Relaxed surfaces of CaO2 (Pa-3)

Miller indices refer to the conventional cell with roughly a = 5.4 Å. A slab's termination, or an adsorbate's site, needn't be the most stable one. Unless it was free, the lattice is the bulk crystal's, which may come from another functional.

A (100) slab (8 Ca and 16 O atoms), relaxed in r2SCAN:
24
Lattice="5.4115 0 0 0 5.4115 0 0 0 23.9975" pbc="T T F"
O 2.257 2.252 7.659
O 0.449 4.958 7.659
Ca 2.68 0.011 8.02
Ca 0.025 2.717 8.02
O 4.935 0.472 8.371
O 3.182 3.178 8.371
O 2.289 0.42 10.24
O 0.416 3.126 10.24
Ca 2.708 2.703 10.626
Ca 5.409 5.408 10.626
O 4.974 2.259 11.097
O 3.143 4.965 11.097
O 2.268 2.259 12.901
O 0.437 4.965 12.901
Ca 0.002 2.703 13.372
Ca 2.704 5.408 13.372
O 4.995 0.42 13.758
O 3.122 3.126 13.758
O 2.229 0.472 15.627
O 0.476 3.178 15.627
Ca 5.386 0.011 15.977
Ca 2.731 2.717 15.977
O 4.962 2.252 16.338
O 3.155 4.958 16.338

A (210) slab (20 Ca and 40 O atoms), relaxed in r2SCAN with the first 24 atoms held:
60
Lattice="5.4115 0 0 0 12.1005 0 0 0 26.6799" pbc="T T F"
Ca 0 1.21 11.333
Ca 2.706 7.26 11.333
O 3.136 1.018 11.91
O 4.981 7.068 11.91
O 3.136 4.263 12.35
O 4.981 10.313 12.35
Ca 0 4.84 12.543
Ca 2.706 10.89 12.543
O 2.276 5.417 12.735
O 0.43 11.468 12.735
O 0.43 2.612 13.176
O 2.276 8.663 13.176
Ca 2.706 2.42 13.753
Ca 0 8.47 13.753
O 4.981 2.228 14.33
O 3.136 8.278 14.33
O 4.981 5.473 14.77
O 3.136 11.523 14.77
Ca 0 0 14.963
Ca 2.706 6.05 14.963
O 2.276 0.577 15.155
O 0.43 6.627 15.155
O 2.276 3.823 15.596
O 0.43 9.873 15.596
O 3.156 1.118 7.323
O 4.961 7.168 7.323
Ca 5.338 1.428 7.831
Ca 2.779 7.478 7.831
O 2.137 1.861 8.114
O 0.568 7.911 8.114
O 2.352 5.271 8.338
O 0.354 11.321 8.338
Ca 0.08 5.747 8.995
Ca 2.626 11.798 8.995
O 4.985 3.036 9.487
O 3.089 5.858 9.504
O 3.132 9.086 9.487
O 5.028 11.909 9.504
Ca 2.675 3.455 9.867
Ca 0.031 9.506 9.867
O 0.405 3.839 10.425
O 2.301 9.89 10.425
O 2.315 1.235 10.694
O 0.391 7.285 10.694
Ca 5.381 3.643 16.307
Ca 2.736 9.693 16.307
O 5.005 1.221 16.874
O 3.05 3.873 16.889
O 3.112 7.271 16.874
O 5.068 9.923 16.889
Ca 2.653 1.443 17.276
Ca 0.053 7.493 17.276
O 0.492 5.311 17.898
O 2.214 11.362 17.898
O 0.394 1.861 17.958
O 2.311 7.911 17.958
Ca 2.736 5.658 18.422
Ca 5.382 11.709 18.422
O 4.994 5.97 18.889
O 3.123 12.02 18.889

A (511) slab (40 Ca and 80 O atoms), relaxed in r2SCAN with the first 41 atoms held:
120
Lattice="7.653 0 0 3.8265 19.8831 0 0 0 25.4344" pbc="T T F"
O 7.045 9.456 10.848
O 7.653 12.787 10.8
O 10.175 19.398 10.848
O 5.74 18.812 11.014
O 1.913 0.334 11.51
O 7.653 6.36 11.724
O 8.261 9.69 11.676
O 8.958 19.632 11.676
Ca 1.913 7.732 11.783
Ca 5.74 7.732 11.783
O 3.827 9.105 11.841
Ca 3.827 17.674 11.783
Ca 7.653 17.674 11.783
O 3.218 5.774 11.889
O 6.348 15.716 11.889
O 9.566 15.13 12.055
O 9.566 16.535 12.552
O 4.435 6.008 12.717
O 5.131 15.95 12.717
O 3.827 2.678 12.765
Ca 1.913 4.05 12.824
Ca 5.74 4.05 12.824
Ca 3.827 13.992 12.824
Ca 7.653 13.992 12.824
O 7.045 2.092 12.931
O 7.653 5.423 12.883
O 2.522 12.034 12.931
O 5.74 11.448 13.096
O 5.74 12.853 13.593
O 0.608 2.326 13.759
O 8.958 12.268 13.759
O 3.827 18.879 13.807
Ca 1.913 0.368 13.865
Ca 5.74 0.368 13.865
O 3.827 1.741 13.924
Ca 3.827 10.31 13.865
Ca 7.653 10.31 13.865
O 6.348 8.352 13.972
O 7.045 18.293 13.972
O 1.913 7.766 14.138
O 1.913 9.171 14.635
O 7.392 0.487 7.532
O 6.151 10.047 7.494
O 5.292 13.468 7.56
Ca 1.379 2.222 7.738
O 2.365 10.059 7.746
O 7.385 3.577 7.838
Ca 7.004 12.19 7.754
Ca 3.692 12.077 7.945
Ca 5.777 2.166 7.988
O 3.58 1.484 8.05
O 9.122 11.028 8.468
O 4.345 17.093 8.531
O 4.207 0.226 8.572
O 1.544 6.538 8.61
Ca 4.217 8.707 8.698
Ca 8.023 8.792 8.655
O 5.488 10.71 8.655
O 7.426 16.464 8.657
Ca 10.192 18.608 8.738
O 0.563 0.333 8.783
O 6.147 7.306 8.787
Ca 6.247 18.513 8.773
Ca 5.417 14.961 9.204
Ca 7.214 5.211 9.359
O 2.192 7.533 9.521
O 8.226 17.379 9.537
O 7.514 13.607 9.56
Ca 3.226 5.239 9.736
O 5.085 6.791 9.701
O 3.545 16.57 9.683
O 2.158 3.031 9.789
O 2.985 13.307 9.767
Ca 9.21 15.22 9.773
O 5.762 2.533 10.247
O 5.323 3.957 10.227
O 4.269 13.249 10.534
Ca 3.807 1.461 10.638
O 1.224 3.852 10.616
O 3.809 9.983 10.639
Ca 7.778 1.613 10.796
Ca 5.739 11.396 10.832
Ca 9.562 11.439 10.771
O 5.134 8.61 14.759
O 8.249 18.527 14.761
O 3.301 14.818 14.881
O 7.289 15.09 14.852
O 11.103 17.952 14.874
O 2.682 4.604 15.021
Ca 3.91 6.573 14.961
Ca 9.264 16.451 15.007
O 5.478 3.9 15.129
Ca 7.655 6.75 15.122
Ca 5.378 16.553 15.091
O 1.319 4.844 15.443
O 5.893 5.257 15.516
Ca 7.519 3.128 15.84
O 4.193 11.497 15.83
Ca 9.899 12.946 15.904
Ca 6.1 13.156 15.874
O 6.478 1.04 16.004
Ca 3.643 2.726 15.955
O 7.032 11.097 16.024
O 4.195 14.498 16.01
O 8.065 14.45 15.952
O 2.02 0.749 16.217
O 5.155 1.034 16.551
O 8.377 11.333 16.58
O 1.666 2.022 16.847
O 5.71 17.855 16.825
O 7.518 8.125 16.865
Ca 5.735 9.313 16.874
Ca 7.538 19.004 16.909
Ca 3.925 19.085 16.864
O 3.656 7.863 16.953
Ca 9.333 9.28 16.955
O 3.651 11.162 17.087
O 9.574 17.641 17.104
O 3.727 8.771 17.967
O 9.564 18.609 18.061

A (511) slab (40 Ca and 80 O atoms), relaxed in r2SCAN with the first 41 atoms held:
120
Lattice="7.653 0 0 3.8265 19.8831 0 0 0 25.4344" pbc="T T F"
O 7.045 9.456 10.848
O 7.653 12.787 10.8
O 10.175 19.398 10.848
O 5.74 18.812 11.014
O 1.913 0.334 11.51
O 7.653 6.36 11.724
O 8.261 9.69 11.676
O 8.958 19.632 11.676
Ca 1.913 7.732 11.783
Ca 5.74 7.732 11.783
O 3.827 9.105 11.841
Ca 3.827 17.674 11.783
Ca 7.653 17.674 11.783
O 3.218 5.774 11.889
O 6.348 15.716 11.889
O 9.566 15.13 12.055
O 9.566 16.535 12.552
O 4.435 6.008 12.717
O 5.131 15.95 12.717
O 3.827 2.678 12.765
Ca 1.913 4.05 12.824
Ca 5.74 4.05 12.824
Ca 3.827 13.992 12.824
Ca 7.653 13.992 12.824
O 7.045 2.092 12.931
O 7.653 5.423 12.883
O 2.522 12.034 12.931
O 5.74 11.448 13.096
O 5.74 12.853 13.593
O 0.608 2.326 13.759
O 8.958 12.268 13.759
O 3.827 18.879 13.807
Ca 1.913 0.368 13.865
Ca 5.74 0.368 13.865
O 3.827 1.741 13.924
Ca 3.827 10.31 13.865
Ca 7.653 10.31 13.865
O 6.348 8.352 13.972
O 7.045 18.293 13.972
O 1.913 7.766 14.138
O 1.913 9.171 14.635
O 7.39 0.489 7.536
O 6.155 10.047 7.496
O 5.294 13.468 7.56
Ca 1.377 2.222 7.738
O 2.366 10.058 7.749
O 7.384 3.58 7.837
Ca 7.007 12.192 7.758
O 3.579 1.491 8.05
Ca 5.775 2.169 7.988
Ca 3.694 12.078 7.952
O 9.124 11.027 8.47
O 4.341 17.091 8.524
O 4.203 0.229 8.569
O 1.545 6.536 8.611
Ca 4.219 8.709 8.698
Ca 8.021 8.798 8.658
O 5.492 10.71 8.656
O 7.42 16.465 8.665
Ca 10.192 18.608 8.738
O 0.565 0.332 8.783
O 6.15 7.307 8.791
Ca 6.244 18.512 8.774
Ca 5.416 14.961 9.205
Ca 7.215 5.21 9.36
O 2.19 7.531 9.519
O 8.227 17.382 9.534
O 7.514 13.61 9.561
Ca 3.228 5.235 9.738
O 5.085 6.791 9.698
O 3.548 16.573 9.683
O 2.16 3.031 9.788
O 2.981 13.312 9.766
Ca 9.21 15.222 9.776
O 5.761 2.533 10.248
O 5.323 3.956 10.223
O 4.267 13.242 10.527
Ca 3.807 1.459 10.639
O 1.224 3.851 10.614
O 3.807 9.98 10.636
Ca 7.778 1.612 10.798
Ca 5.738 11.395 10.836
Ca 9.563 11.442 10.777
O 5.118 8.587 14.742
O 8.266 18.494 14.74
O 3.312 14.786 14.88
O 7.308 15.089 14.853
O 3.477 17.952 14.88
O 2.667 4.6 15.014
Ca 3.899 6.568 14.968
Ca 9.297 16.43 15.027
O 5.475 3.893 15.127
Ca 7.651 6.754 15.122
Ca 5.411 16.56 15.089
O 1.313 4.841 15.466
O 5.898 5.247 15.504
Ca 7.514 3.117 15.84
O 4.22 11.525 15.79
Ca 9.92 12.932 15.916
Ca 6.08 13.168 15.872
O 6.506 1.018 16.016
Ca 3.637 2.725 15.954
O 7.022 11.099 16.037
O 8.069 14.435 15.954
O 4.213 14.564 16.03
O 2.04 0.738 16.22
O 5.141 1.029 16.461
O 8.359 11.325 16.575
O 1.662 2.004 16.84
O 7.5 8.153 16.849
O 5.744 17.854 16.829
O 3.637 7.823 16.937
Ca 5.674 9.31 16.866
Ca 7.587 18.985 16.906
Ca 3.936 19.06 16.889
Ca 9.351 9.272 16.968
O 3.586 11.16 17.017
O 9.599 17.615 17.1
O 3.711 8.674 18.01
O 9.587 18.563 18.087
